Relaxed structures: PbTiO3/Sr0.5Pb0.5TiO3 on SrTiO3(001)

Each layer is strained to the substrate's lattice, and an alloy is one ordered cell. In a superlattice, the layers' middles were held while the interfaces relaxed.

Bulk Sr0.5Pb0.5TiO3, strained in its (001) plane, started from a⁻a⁻c⁺ tilts (Sr0.5Pb0.5TiO3), relaxed in r2SCAN:
{"group": "P2_1/m", "cell": {"a": 5.524, "b": 7.862, "c": 5.524, "beta": 90.0}, "sites": [["O", "2e", 0.0192, 0.75, 0.0023], ["O", "2e", 0.4807, 0.75, 0.4979], ["O", "4f", 0.2527, 0.0107, 0.2474], ["O", "4f", 0.2529, 0.0085, 0.7529], ["Pb", "2e", 0.0002, 0.25, 0.5001], ["Sr", "2e", 0.4997, 0.25, 0.9999], ["Ti", "2a", 0, 0, 0], ["Ti", "2d", 0.5, 0, 0.5]]}
